Relaxed surfaces of Sr2LiCo8Al6Si2 (P4/mmm)

Miller indices refer to the conventional cell with roughly a = 4.0 Å, c = 18.9 Å. A slab's termination, or an adsorbate's site, needn't be the most stable one. Unless it was free, the lattice is the bulk crystal's, which may come from another functional.

A (001) slab (6 Al, 8 Co, 1 Li, 2 Si and 2 Sr atoms, net moment 0.5 μB), relaxed in r2SCAN with the first 10 atoms held:
19
Lattice="3.9591 0 0 0 3.9591 0 0 0 31.6334" pbc="T T F"
Co 1.98 0 12.685
Co 0 1.98 12.685
Al 1.98 1.98 14.099
Al 0 0 14.173
Co 1.98 0 15.59
Co 0 1.98 15.59
Al 0 0 17.021
Al 1.98 1.98 17.021
Co 1.98 0 18.451
Co 0 1.98 18.451
Li 0 0 7.512
Sr 1.98 1.98 10.105
Si 0 0 11.541
Al 0 0 19.877
Al 1.98 1.98 19.947
Co 1.98 0 21.354
Co 0 1.98 21.353
Si 0 0 22.531
Sr 1.98 1.98 23.891

A (101) slab (18 Al, 24 Co, 3 Li, 6 Si and 6 Sr atoms, net moment 0.2 μB), relaxed in r2SCAN with the first 24 atoms held:
57
Lattice="3.9591 0 0 0 19.0574 0 0 0 27.6587" pbc="T T F"
Sr 1.98 10.239 11.573
Al 0 1.14 11.664
Co 1.98 2.596 11.973
Co 0 12.76 12.108
Si 0 3.727 12.213
Al 1.98 14.143 12.402
Co 0 15.602 12.712
Li 0 7.473 13.009
Al 1.98 17.001 13.009
Co 0 18.4 13.306
Al 1.98 0.802 13.616
Si 0 11.218 13.804
Co 0 2.185 13.91
Co 1.98 12.349 14.044
Sr 1.98 4.706 14.445
Al 0 13.805 14.354
Co 1.98 15.191 14.648
Al 0 16.59 14.945
Co 1.98 17.989 15.242
Sr 1.98 9.417 15.445
Al 0 0.318 15.537
Co 1.98 1.774 15.846
Co 0 11.937 15.981
Si 0 2.905 16.086
Sr 1.98 11.748 7.408
Co 0 13.733 8.361
Al 1.98 15.058 8.487
Co 0 16.446 8.83
Li 0 8.845 8.93
Al 1.98 17.864 9.087
Co 0 0.211 9.422
Al 1.98 1.622 9.684
Si 0 12.069 9.887
Co 0 2.915 10.11
Co 1.98 13.187 10.18
Sr 1.98 5.348 10.306
Al 0 14.683 10.511
Co 1.98 16.03 10.799
Al 0 17.443 11.038
Co 1.98 18.821 11.392
Al 1.98 13.356 16.268
Co 0 14.773 16.566
Al 1.98 16.161 16.891
Co 0 17.566 17.159
Al 1.98 18.983 17.467
Co 0 1.344 17.776
Si 0 10.493 17.758
Co 1.98 11.555 17.861
Li 0 7.922 18.34
Al 0 12.989 18.32
Sr 1.98 3.796 18.44
Co 1.98 14.354 18.487
Al 0 15.725 18.897
Co 1.98 17.15 19.08
Al 0 18.449 19.482
Co 1.98 0.881 19.66
Si 0 1.847 20.029

A (102) slab (18 Al, 24 Co, 3 Li, 6 Si and 6 Sr atoms, net moment 1.3 μB), relaxed in r2SCAN with the first 24 atoms held:
57
Lattice="3.9591 0 0 0 20.2536 0 0 0 28.3522" pbc="T T F"
Si 0 1.959 11.994
Co 0 17.701 12.228
Al 0 12.989 12.378
Sr 1.98 8.474 12.611
Al 1.98 19.074 12.812
Co 1.98 14.294 12.932
Co 0 0.121 13.364
Li 0 5.483 13.491
Al 0 15.61 13.491
Co 0 10.845 13.618
Co 1.98 16.927 14.05
Al 1.98 12.147 14.171
Sr 1.98 2.493 14.372
Al 0 18.231 14.604
Co 0 13.52 14.754
Si 0 9.007 14.988
Co 1.98 19.601 15.186
Al 1.98 14.836 15.313
Co 1.98 10.072 15.44
Si 0 0.412 15.638
Co 0 16.153 15.872
Al 0 11.442 16.022
Sr 1.98 6.926 16.255
Al 1.98 17.526 16.456
Si 0 12.416 7.653
Co 1.98 13.286 8.206
Al 0 14.693 8.686
Sr 1.98 10.223 8.846
Co 1.98 15.878 9.322
Al 0 17.228 9.779
Li 0 7.111 9.938
Co 0 12.443 9.968
Co 1.98 18.49 10.441
Sr 1.98 3.977 10.608
Al 1.98 13.758 10.556
Al 0 19.799 10.898
Co 0 15.084 11.133
Si 0 10.577 11.312
Co 1.98 0.895 11.559
Al 1.98 16.411 11.663
Co 1.98 11.623 11.787
Co 1.98 12.738 16.546
Li 0 3.781 16.957
Co 0 18.824 17.016
Co 0 9.382 17.203
Al 0 14.021 17.157
Co 1.98 15.355 17.651
Al 1.98 10.608 17.859
Sr 1.98 0.807 18.09
Al 0 16.613 18.225
Co 0 11.923 18.404
Co 1.98 18.001 18.859
Al 1.98 13.23 19.001
Si 0 18.996 19.323
Co 0 14.551 19.52
Al 1.98 15.836 20.075
Co 0 17.128 20.564

A (100) slab (18 Al, 24 Co, 3 Li, 6 Si and 6 Sr atoms, net moment 0.3 μB), relaxed in r2SCAN with the first 19 atoms held:
57
Lattice="3.9591 0 0 0 18.6416 0 0 0 25.2976" pbc="T T F"
Al 0 0 11.659
Co 1.98 1.43 11.659
Al 0 2.847 11.659
Co 1.98 4.336 11.659
Si 0 5.492 11.659
Li 0 9.321 11.659
Si 0 13.149 11.659
Co 1.98 14.306 11.659
Al 0 15.794 11.659
Co 1.98 17.211 11.659
Al 1.98 0 13.639
Co 0 1.43 13.639
Al 1.98 2.922 13.639
Co 0 4.336 13.639
Sr 1.98 6.913 13.639
Sr 1.98 11.729 13.639
Co 0 14.306 13.639
Al 1.98 15.719 13.639
Co 0 17.211 13.639
Li 0 9.321 7.298
Al 0 0 7.618
Al 0 2.792 7.608
Si 0 5.333 7.597
Si 0 13.309 7.597
Al 0 15.85 7.608
Co 1.98 1.43 7.732
Co 1.98 4.285 7.744
Co 1.98 14.356 7.744
Co 1.98 17.212 7.732
Sr 1.98 6.885 9.569
Sr 1.98 11.757 9.569
Al 1.98 0 9.667
Co 0 1.428 9.698
Al 1.98 2.881 9.69
Co 0 4.331 9.679
Co 0 14.311 9.679
Al 1.98 15.761 9.69
Co 0 17.213 9.698
Co 1.98 1.425 15.599
Al 0 2.802 15.603
Co 1.98 4.331 15.605
Si 0 5.467 15.644
Si 0 13.174 15.644
Co 1.98 14.31 15.605
Al 0 15.84 15.603
Co 1.98 17.217 15.599
Al 0 0 15.658
Li 0 9.321 16.004
Co 0 4.206 17.503
Co 0 14.436 17.503
Co 0 1.441 17.613
Co 0 17.201 17.613
Al 1.98 0 17.658
Al 1.98 2.879 17.656
Al 1.98 15.763 17.656
Sr 1.98 6.479 17.9
Sr 1.98 12.163 17.9

A (112) slab (24 Al, 32 Co, 4 Li, 8 Si and 8 Sr atoms), relaxed in r2SCAN with the first 28 atoms held:
76
Lattice="5.599 0 0 0 19.4643 0 0 0 25.6461" pbc="T T F"
Sr 0 5.815 10.79
Co 1.4 2.945 11.389
Co 4.199 2.945 11.389
Li 2.799 8.122 11.482
Al 0 17.854 11.482
Al 2.799 17.854 11.482
Co 1.4 13.298 11.576
Co 4.199 13.298 11.576
Sr 0 10.428 12.175
Al 0 1.117 12.302
Al 2.799 1.188 12.323
Co 1.4 16.081 12.412
Co 4.199 16.081 12.412
Si 2.799 11.788 12.584
Si 0 3.649 13.062
Co 1.4 18.821 13.235
Co 4.199 18.821 13.235
Al 0 14.25 13.323
Al 2.799 14.321 13.345
Sr 2.799 5.01 13.471
Co 1.4 2.14 14.07
Co 4.199 2.14 14.07
Li 0 7.316 14.164
Al 0 17.048 14.164
Al 2.799 17.048 14.164
Co 1.4 12.493 14.257
Co 4.199 12.493 14.257
Sr 2.799 9.623 14.856
Si 5.598 5.062 7.634
Sr 2.798 6.261 7.579
Co 1.372 1.291 7.834
Co 4.227 1.291 7.833
Al 0 15.911 8.039
Al 2.799 15.895 8.049
Co 1.374 3.622 8.646
Co 4.222 3.622 8.646
Li 5.597 8.683 8.74
Al 0 18.825 8.675
Al 2.799 18.824 8.669
Co 1.374 14.225 8.938
Co 4.225 14.225 8.939
Sr 2.799 11.445 9.303
Al 2.799 1.898 9.681
Al 0 1.977 9.725
Co 1.403 17.014 9.65
Co 4.196 17.014 9.651
Si 0 12.662 9.854
Si 2.799 4.418 10.296
Co 1.402 0.145 10.565
Co 4.197 0.145 10.565
Al 2.799 15.115 10.652
Al 0 15.197 10.666
Al 2.799 0.241 14.98
Al 0 0.323 14.994
Co 1.398 15.293 15.081
Co 4.202 15.293 15.081
Si 0 11.02 15.35
Si 2.8 2.776 15.792
Al 2.8 13.461 15.921
Al 0 13.54 15.965
Co 1.396 17.888 15.996
Co 4.203 17.889 15.996
Sr 0 3.993 16.343
Co 1.426 1.213 16.708
Co 4.173 1.213 16.708
Li 2.802 6.755 16.906
Co 1.425 11.816 17
Co 4.176 11.816 17
Al 0 16.079 16.977
Al 2.799 16.078 16.971
Al 0 19.007 17.597
Al 2.8 18.991 17.607
Co 1.427 14.147 17.813
Co 4.172 14.147 17.813
Si 2.8 10.376 18.012
Sr 0.001 9.177 18.067

A (113) slab (30 Al, 40 Co, 5 Li, 10 Si and 10 Sr atoms, net moment 0.4 μB), relaxed in r2SCAN with the first 34 atoms held:
95
Lattice="5.599 0 0 2.7995 20.4461 0 0 0 27.6811" pbc="T T F"
Co 4.199 16.267 11.63
Co 6.999 16.267 11.63
Al 5.599 0.296 12.111
Al 2.799 0.365 12.141
Li 2.799 7.348 12.217
Al 2.799 14.332 12.293
Al 5.599 14.4 12.324
Co 4.199 18.876 12.805
Co 6.999 18.876 12.805
Co 4.199 12.468 12.989
Co 6.999 12.468 12.989
Si 5.599 2.708 13.197
Sr 5.599 9.544 13.206
Al 2.799 16.996 13.493
Al 5.599 16.996 13.493
Sr 2.799 4.003 13.78
Si 2.799 10.839 13.79
Co 1.4 1.079 13.998
Co 4.199 1.079 13.998
Co 4.199 15.117 14.182
Co 6.999 15.117 14.182
Al 5.599 19.593 14.663
Al 2.799 19.661 14.694
Li 5.599 6.198 14.77
Al 5.599 13.182 14.846
Al 2.799 13.25 14.876
Co 4.199 17.726 15.357
Co 6.999 17.726 15.357
Co 4.199 11.318 15.541
Co 6.999 11.318 15.541
Si 2.799 1.558 15.749
Sr 2.799 8.394 15.759
Al 2.799 15.847 16.046
Al 5.599 15.847 16.046
Co 1.354 1.021 7.708
Co 4.242 1.021 7.707
Si 5.598 4.693 7.827
Co 4.138 15.334 7.826
Sr 5.601 12.39 7.916
Co 7.036 15.318 7.859
Sr 2.797 5.962 7.998
Al 2.794 19.441 8.29
Al 5.593 19.471 8.266
Si 2.804 13.486 8.517
Co 1.39 3.213 8.75
Co 4.208 3.215 8.752
Co 4.213 17.492 8.933
Co 6.955 17.485 8.93
Al 2.799 1.402 9.615
Li 5.609 8.489 9.555
Al 5.598 1.501 9.691
Al 5.582 15.558 9.763
Al 2.803 15.68 9.817
Co 4.202 20.013 10.263
Co 6.994 20.014 10.264
Co 4.19 13.681 10.396
Co 7.021 13.686 10.383
Si 2.799 3.814 10.512
Sr 2.801 10.844 10.545
Al 5.596 18.145 10.9
Al 2.796 18.153 10.888
Sr 5.598 5.077 11.02
Si 5.6 12.049 11.177
Co 1.421 2.231 11.486
Co 4.178 2.23 11.486
Si 5.599 9.659 16.343
Sr 5.599 2.868 16.36
Co 4.199 20.393 16.561
Co 7 20.392 16.561
Co 4.198 13.978 16.736
Co 7 13.978 16.737
Al 2.8 18.418 17.194
Al 5.599 18.496 17.224
Al 2.8 12.029 17.371
Al 5.599 12.104 17.398
Co 4.204 16.527 17.945
Co 6.994 16.527 17.945
Li 2.794 5.141 17.978
Co 1.405 10.106 18.099
Co 4.193 10.106 18.1
Si 5.599 0.398 18.347
Sr 5.598 7.323 18.634
Al 5.599 14.649 18.695
Al 2.8 14.655 18.681
Si 2.799 8.512 18.844
Sr 2.8 1.423 19.036
Co 4.167 19.169 19.046
Co 7.031 19.169 19.046
Co 4.183 12.772 19.21
Co 7.016 12.772 19.211
Li 5.599 3.607 19.725
Al 2.8 17.391 19.716
Al 5.599 17.413 19.704
Al 5.599 11.014 19.847
Al 2.8 11.008 19.909

A (103) slab (24 Al, 32 Co, 4 Li, 8 Si and 8 Sr atoms, net moment 1.9 μB), relaxed in r2SCAN with the first 49 atoms held:
76
Lattice="3.9591 0 0 0 22.1038 0 0 0 32.3673" pbc="T T F"
Sr 1.98 6.701 11.945
Al 0 18.123 12.181
Li 0 3.606 12.321
Al 1.98 14.658 12.321
Al 0 11.193 12.46
Sr 1.98 0.511 12.696
Co 1.98 19.379 12.981
Co 0 15.864 13.089
Co 1.98 12.388 13.221
Co 0 8.874 13.33
Si 0 20.354 13.602
Al 1.98 17.123 13.891
Al 0 13.594 13.99
Al 1.98 10.066 14.089
Si 0 6.835 14.378
Co 0 18.315 14.651
Co 1.98 14.801 14.759
Co 0 11.324 14.891
Co 1.98 7.81 14.999
Sr 1.98 4.574 15.284
Al 0 15.996 15.52
Li 0 1.479 15.66
Al 1.98 12.531 15.66
Al 0 9.066 15.799
Sr 1.98 20.488 16.035
Co 1.98 17.251 16.32
Co 0 13.737 16.428
Co 1.98 10.261 16.56
Co 0 6.747 16.669
Si 0 18.226 16.941
Al 1.98 14.995 17.23
Al 0 11.467 17.329
Al 1.98 7.939 17.428
Si 0 4.708 17.717
Co 0 16.188 17.989
Co 1.98 12.673 18.098
Co 0 9.197 18.23
Co 1.98 5.683 18.338
Sr 1.98 2.446 18.623
Al 0 13.868 18.859
Al 1.98 10.403 18.998
Li 0 21.455 18.998
Al 0 6.938 19.138
Sr 1.98 18.361 19.374
Co 1.98 15.124 19.659
Co 0 11.61 19.767
Co 1.98 8.133 19.899
Co 0 4.619 20.008
Si 0 16.099 20.28
Si 0 11.387 7.713
Co 1.98 12.17 8.392
Sr 1.98 9.068 8.573
Al 0 13.473 9.097
Co 1.98 14.542 9.922
Co 0 11.045 10
Al 0 15.793 10.601
Al 1.98 12.247 10.783
Si 0 8.967 11.014
Co 1.98 16.924 11.463
Co 0 13.456 11.578
Co 1.98 9.946 11.657
Al 1.98 12.856 20.581
Al 0 9.297 20.696
Al 1.98 5.805 20.809
Co 0 14.067 21.33
Co 1.98 10.533 21.397
Co 0 7.016 21.577
Li 0 19.912 22.038
Al 0 11.691 22.171
Al 1.98 8.215 22.391
Sr 1.98 16.156 22.747
Co 1.98 12.977 23.017
Co 0 9.446 23.117
Si 0 13.89 23.632
Al 1.98 10.636 23.867
Co 0 11.837 24.558

A (113) slab (30 Al, 40 Co, 5 Li, 10 Si and 10 Sr atoms, net moment 0.5 μB), relaxed in r2SCAN with the first 34 atoms held:
95
Lattice="5.599 0 0 2.7995 20.4461 0 0 0 27.9782" pbc="T T F"
Al 2.799 18.443 11.927
Li 2.799 5.048 12.033
Al 5.599 18.511 11.958
Al 2.799 12.032 12.109
Al 5.599 12.1 12.14
Co 4.199 16.576 12.621
Co 6.999 16.576 12.621
Co 1.4 10.168 12.805
Co 4.199 10.168 12.805
Si 5.599 0.408 13.013
Sr 5.599 7.244 13.023
Al 2.799 14.697 13.31
Al 5.599 14.697 13.31
Sr 2.799 1.703 13.597
Si 2.799 8.539 13.606
Co 4.199 19.225 13.815
Co 6.999 19.225 13.815
Co 4.199 12.817 13.998
Co 6.999 12.817 13.998
Al 5.599 17.293 14.479
Al 2.799 17.361 14.51
Li 5.599 3.899 14.586
Al 5.599 10.882 14.662
Al 2.799 10.951 14.692
Co 4.199 15.426 15.173
Co 6.999 15.426 15.173
Co 1.4 9.018 15.357
Co 4.199 9.018 15.357
Sr 2.799 6.094 15.575
Si 5.599 19.704 15.566
Al 2.799 13.547 15.862
Al 5.599 13.547 15.862
Sr 5.599 0.553 16.149
Si 5.599 7.389 16.159
Sr 5.602 10.08 7.749
Co 4.142 12.986 7.655
Co 7.101 13.015 7.667
Si 5.597 2.565 7.894
Sr 2.797 3.784 7.995
Al 2.798 16.936 8.244
Al 5.594 16.953 8.231
Si 2.795 11.148 8.364
Co 4.217 15.119 8.822
Co 6.982 15.13 8.842
Co 1.361 1.143 8.882
Co 4.233 1.144 8.88
Li 5.613 6.046 9.295
Al 5.597 19.653 9.294
Al 2.797 19.716 9.403
Al 5.618 13.232 9.6
Al 2.801 13.348 9.678
Co 4.203 17.786 10.021
Co 6.994 17.784 10.018
Co 4.18 11.37 10.221
Co 7.01 11.362 10.235
Sr 2.794 8.512 10.37
Si 2.798 1.597 10.507
Al 2.802 15.867 10.731
Al 5.599 15.864 10.733
Sr 5.596 2.892 11.035
Si 5.599 9.744 11.01
Co 4.205 20.375 11.293
Co 6.99 20.375 11.294
Co 4.208 13.993 11.477
Co 6.993 13.997 11.481
Co 4.196 18.08 16.387
Co 7.002 18.08 16.387
Co 4.2 11.662 16.521
Co 6.998 11.662 16.521
Al 2.8 16.094 17.028
Al 5.599 16.179 17.068
Al 2.8 9.759 17.225
Al 5.599 9.826 17.257
Co 4.204 14.243 17.696
Co 6.994 14.243 17.696
Li 2.797 2.769 17.759
Co 1.401 7.841 17.937
Co 4.198 7.841 17.938
Si 2.799 18.422 18.214
Al 2.8 12.379 18.371
Al 5.599 12.377 18.38
Sr 5.598 5.045 18.457
Si 2.799 6.25 18.676
Co 4.167 16.704 18.922
Co 7.031 16.704 18.922
Sr 5.599 19.465 18.872
Co 4.184 10.564 19.146
Co 7.015 10.564 19.145
Li 5.601 1.264 19.537
Al 2.8 8.732 19.744
Al 5.599 8.735 19.697
Al 2.799 14.822 19.69
Al 5.599 14.835 19.702
Co 4.202 12.817 20.301
Co 6.996 12.816 20.301

A (111) slab (24 Al, 32 Co, 4 Li, 8 Si and 8 Sr atoms, net moment 1.6 μB), relaxed in r2SCAN with the first 31 atoms held:
76
Lattice="5.599 0 0 2.7995 18.8507 0 0 0 26.0509" pbc="T T F"
Sr 5.599 6.42 11.072
Co 4.199 16.813 11.217
Co 6.999 16.813 11.217
Li 2.799 8.802 11.43
Co 1.4 0.791 11.642
Co 4.199 0.791 11.642
Sr 5.599 11.183 11.787
Si 2.799 12.588 11.998
Co 1.4 3.664 12.074
Co 4.199 3.664 12.074
Al 5.599 15.129 12.38
Al 2.799 15.203 12.391
Al 2.799 18.019 12.814
Al 5.599 18.019 12.814
Al 5.599 1.984 13.237
Al 2.799 2.058 13.248
Si 5.599 4.6 13.63
Co 4.199 13.523 13.554
Co 6.999 13.523 13.554
Sr 2.799 6.004 13.841
Co 4.199 16.397 13.986
Co 6.999 16.397 13.986
Li 5.599 8.386 14.198
Co 1.4 0.375 14.411
Co 4.199 0.375 14.411
Sr 2.799 10.768 14.556
Co 1.4 3.249 14.842
Co 4.199 3.249 14.842
Si 5.599 12.172 14.767
Al 2.799 14.714 15.148
Al 5.599 14.788 15.16
Al 5.6 2.714 7.729
Al 2.798 2.74 7.777
Co 6.951 14.818 7.823
Co 4.224 14.832 7.883
Sr 2.8 6.618 8.036
Si 5.599 5.405 8.112
Co 4.151 17.286 8.245
Co 7.018 17.322 8.275
Li 5.604 9.14 8.651
Co 1.39 1.138 8.823
Co 4.207 1.141 8.822
Sr 2.806 11.958 8.759
Si 5.605 13.262 9.011
Co 1.396 4.067 9.234
Co 4.204 4.067 9.232
Al 2.774 15.599 9.637
Al 5.61 15.741 9.632
Al 2.796 18.433 10.038
Al 5.596 18.442 10.023
Al 2.8 2.36 10.447
Al 5.598 2.432 10.459
Si 2.801 4.998 10.823
Co 4.218 13.948 10.753
Co 6.982 13.95 10.763
Al 2.799 17.614 15.614
Al 5.596 17.607 15.62
Al 2.794 1.494 15.957
Al 5.586 1.629 16.002
Co 4.192 13.091 16.33
Co 7.002 13.103 16.337
Si 2.804 3.976 16.58
Sr 5.601 5.229 16.88
Co 4.191 15.969 16.858
Co 7.003 15.962 16.855
Li 2.798 8.002 16.961
Co 1.379 0 17.246
Co 7.01 18.834 17.231
Sr 5.6 10.575 17.603
Si 2.802 11.781 17.553
Co 1.468 2.402 17.801
Co 4.096 2.364 17.79
Al 5.594 14.289 17.798
Al 2.801 14.319 17.893
Al 2.797 17.274 18.35
Al 5.597 17.289 18.33

A (110) slab (24 Al, 32 Co, 4 Li, 8 Si and 8 Sr atoms, net moment 0.2 μB), relaxed in r2SCAN with the first 38 atoms held:
76
Lattice="5.599 0 0 0 18.6416 0 0 0 25.1982" pbc="T T F"
Co 1.4 1.43 10.499
Co 4.199 1.43 10.499
Co 1.4 4.336 10.499
Co 4.199 4.336 10.499
Co 1.4 14.306 10.499
Co 4.199 14.306 10.499
Co 1.4 17.211 10.499
Co 4.199 17.211 10.499
Al 0 0 11.899
Al 2.799 0 11.899
Al 0 2.847 11.899
Al 2.799 2.922 11.899
Si 0 5.492 11.899
Sr 2.799 6.913 11.899
Li 0 9.321 11.899
Sr 2.799 11.729 11.899
Si 0 13.149 11.899
Al 2.799 15.719 11.899
Al 0 15.794 11.899
Co 1.4 1.43 13.299
Co 4.199 1.43 13.299
Co 1.4 4.336 13.299
Co 4.199 4.336 13.299
Co 1.4 14.306 13.299
Co 4.199 14.306 13.299
Co 1.4 17.211 13.299
Co 4.199 17.211 13.299
Al 0 0 14.699
Al 2.799 0 14.699
Al 2.799 2.847 14.699
Al 0 2.922 14.699
Si 2.799 5.492 14.699
Sr 0 6.913 14.699
Li 2.799 9.321 14.699
Sr 0 11.729 14.699
Si 2.799 13.149 14.699
Al 0 15.719 14.699
Al 2.799 15.794 14.699
Co 1.352 1.375 7.519
Co 4.225 1.388 7.507
Co 1.398 3.946 7.545
Co 4.165 3.867 7.518
Co 1.398 14.696 7.545
Co 4.165 14.775 7.518
Co 1.352 17.267 7.519
Co 4.225 17.254 7.507
Sr 0.015 6.612 8.82
Sr 0.015 12.029 8.82
Si 2.817 5.276 8.881
Si 2.817 13.366 8.881
Al 2.789 0 9.05
Al 5.592 0 9.084
Al 2.783 2.725 9.113
Al 5.592 2.841 9.141
Li 2.803 9.321 9.1
Al 5.592 15.8 9.141
Al 2.783 15.917 9.113
Co 1.397 1.434 16.187
Co 4.202 1.436 16.183
Co 1.397 4.362 16.159
Co 4.202 4.365 16.16
Co 1.397 14.279 16.159
Co 4.202 14.277 16.16
Co 1.397 17.208 16.187
Co 4.202 17.206 16.183
Al 2.8 2.933 17.444
Al 2.8 15.709 17.444
Al 2.802 0 17.478
Al 5.596 0 17.501
Al 0 2.878 17.504
Si 0.002 5.478 17.541
Li 5.594 9.321 17.523
Si 0.002 13.164 17.541
Al 0 15.764 17.504
Sr 2.8 6.67 17.768
Sr 2.8 11.971 17.768
